Relaxed point defects in MgBeSn2As4 (I-4)

Each is one defect in a periodic cell, named by the atoms that it adds and removes. Nearby atoms may have rearranged, and its site needn't be the most stable one. Unless it was free, the lattice is the bulk crystal's, which may come from another functional.

One interstitial Mg atom (As24Be6Mg7Sn12, charge +2), loosely relaxed in r2SCAN+rVV10:
49
Lattice="2.8934 -8.6802 -5.8646 2.8934 8.6802 -5.8646 8.6802 -2.8934 5.8646" pbc="T T T"
Be 5.818 -2.922 -8.825
Sn 8.515 -0.033 -8.789
Be 5.792 2.875 -8.793
As 4.566 -4.165 -7.395
As 7.062 -1.667 -7.399
As 4.492 1.585 -7.448
Sn 5.739 5.706 -5.971
Sn 5.858 -5.818 -5.859
Mg 2.936 -2.918 -5.862
Mg 8.694 -2.928 -5.865
Sn 5.776 -0.014 -5.854
Mg 2.928 2.881 -5.891
Mg 8.663 2.911 -5.82
Mg 2.948 8.613 -5.825
Sn 11.597 -0.026 -5.706
As 4.161 -7.071 -4.324
As 7.452 -4.52 -4.279
As 13.191 -4.502 -4.277
As 4.217 -1.363 -4.28
As 9.956 -1.379 -4.254
As 7.422 1.276 -4.303
As 4.203 4.451 -4.302
Mg 8.703 -8.701 -2.974
Sn 5.82 2.866 -2.967
Be 8.685 5.751 -2.956
Be 8.743 -5.793 -2.933
Sn 5.842 -2.926 -2.946
Sn 11.59 -2.932 -2.905
Be 2.955 -0.047 -2.949
Be 8.695 -0.019 -2.947
As 4.254 -4.54 -1.602
As 1.594 -1.273 -1.598
As 7.418 -1.326 -1.592
As 4.231 1.278 -1.606
As 10.025 1.257 -1.603
As 7.362 4.504 -1.598
As 10.062 -10.286 -1.537
As 7.349 -7.115 -1.529
As 10.027 -4.547 -1.545
Mg 5.822 -0.023 -0.119
Sn 8.77 2.936 -0.099
Sn 8.715 -2.915 -0.01
As 4.414 -1.615 1.524
As 10.382 -1.643 1.538
As 7.213 1.574 1.536
As 10.333 -7.344 1.611
As 7.095 -4.198 1.564
Sn 8.69 -5.78 2.924
Sn 8.912 -0.014 2.932

One interstitial Mg atom (As24Be6Mg7Sn12), loosely relaxed in r2SCAN+rVV10:
49
Lattice="2.8934 -8.6802 -5.8646 2.8934 8.6802 -5.8646 8.6802 -2.8934 5.8646" pbc="T T T"
Be 5.936 -2.782 -8.862
As 7.174 -1.472 -7.498
As 4.47 1.668 -7.431
As 5.078 -3.507 -6.919
Mg 8.577 -2.915 -5.899
Sn 11.541 -0.072 -5.932
Sn 5.761 0.004 -5.876
Sn 5.811 -5.715 -5.838
Mg 2.937 -2.818 -5.647
As 4.158 -7.061 -4.354
As 13.122 -4.461 -4.349
As 9.884 -1.311 -4.342
As 7.367 1.327 -4.313
As 4.136 4.465 -4.338
As 7.468 -4.504 -4.223
As 4.204 -1.213 -4.161
Sn 5.858 -8.54 -2.979
Be 2.894 -5.78 -2.971
Be 8.8 -5.762 -2.96
Sn 11.556 -2.776 -2.95
Be 8.639 -0.004 -2.971
Sn 5.689 2.842 -2.961
Sn 11.541 2.85 -2.985
Be 8.542 5.696 -3.044
Sn 5.822 -2.903 -2.938
Be 2.846 0.012 -2.888
Mg 11.847 -6.151 -2.765
As 7.234 4.501 -1.659
As 7.488 -7.007 -1.609
As 4.202 -4.512 -1.609
As 10.076 -4.491 -1.553
As 1.53 -1.333 -1.607
As 7.386 -1.296 -1.57
As 9.964 1.258 -1.614
As 4.126 1.293 -1.546
Mg 5.784 -5.838 -0.078
Sn 8.587 2.89 -0.147
Sn 2.871 -2.911 -0.04
Sn 8.669 -2.894 0.038
Mg 5.77 -0.006 -0.045
Mg 11.491 -0.027 0.014
As 10.253 -7.428 1.526
As 7.027 -4.262 1.522
As 4.47 -1.567 1.51
As 7.085 1.545 1.53
As 10.269 -1.634 1.607
Sn 8.679 -0.248 3.216
As 6.9 -1.859 4.288
Mg 8.68 -2.893 5.818

One interstitial Mg atom (As24Be6Mg7Sn12, charge +1, atomic moments summing to 0.5 μB), relaxed in r2SCAN+rVV10:
49
Lattice="2.8934 -8.6802 -5.8646 2.8934 8.6802 -5.8646 8.6802 -2.8934 5.8646" pbc="T T T"
Be 5.819 -2.919 -8.845
Sn 8.515 -0.025 -8.784
As 4.592 -4.126 -7.401
As 7.037 -1.707 -7.39
As 4.516 1.592 -7.447
Sn 5.748 5.71 -5.961
Sn 5.848 -5.798 -5.86
Mg 2.948 -2.921 -5.86
Mg 8.693 -2.93 -5.863
Sn 5.776 -0.034 -5.855
Mg 2.927 2.863 -5.896
Mg 8.67 2.901 -5.816
Mg 2.939 8.638 -5.842
Sn 11.606 -0.023 -5.703
As 4.134 -7.04 -4.351
As 7.467 -4.526 -4.274
As 13.203 -4.492 -4.291
As 9.954 -1.372 -4.258
As 4.196 -1.349 -4.27
As 7.417 1.268 -4.303
As 4.192 4.444 -4.313
Mg 8.687 -8.695 -2.968
Sn 5.809 2.86 -2.96
Be 8.672 5.739 -2.962
Be 2.916 -5.801 -2.928
Be 8.756 -5.783 -2.927
Sn 5.838 -2.93 -2.948
Sn 11.599 -2.924 -2.901
Be 2.937 -0.046 -2.944
Be 8.697 -0.021 -2.945
As 4.253 -4.553 -1.589
As 1.594 -1.268 -1.587
As 7.427 -1.321 -1.594
As 10.024 1.247 -1.599
As 4.209 1.269 -1.598
As 7.364 4.502 -1.596
As 10.008 -10.32 -1.531
As 7.412 -7.063 -1.497
As 10.033 -4.55 -1.54
Mg 5.82 -0.029 -0.125
Sn 8.771 2.93 -0.092
Sn 8.713 -2.918 -0.006
As 10.388 -1.658 1.533
As 4.469 -1.65 1.498
As 7.164 1.599 1.512
As 10.364 -7.36 1.613
As 7.083 -4.195 1.566
Sn 8.696 -5.785 2.913
Sn 8.895 -0.009 2.943
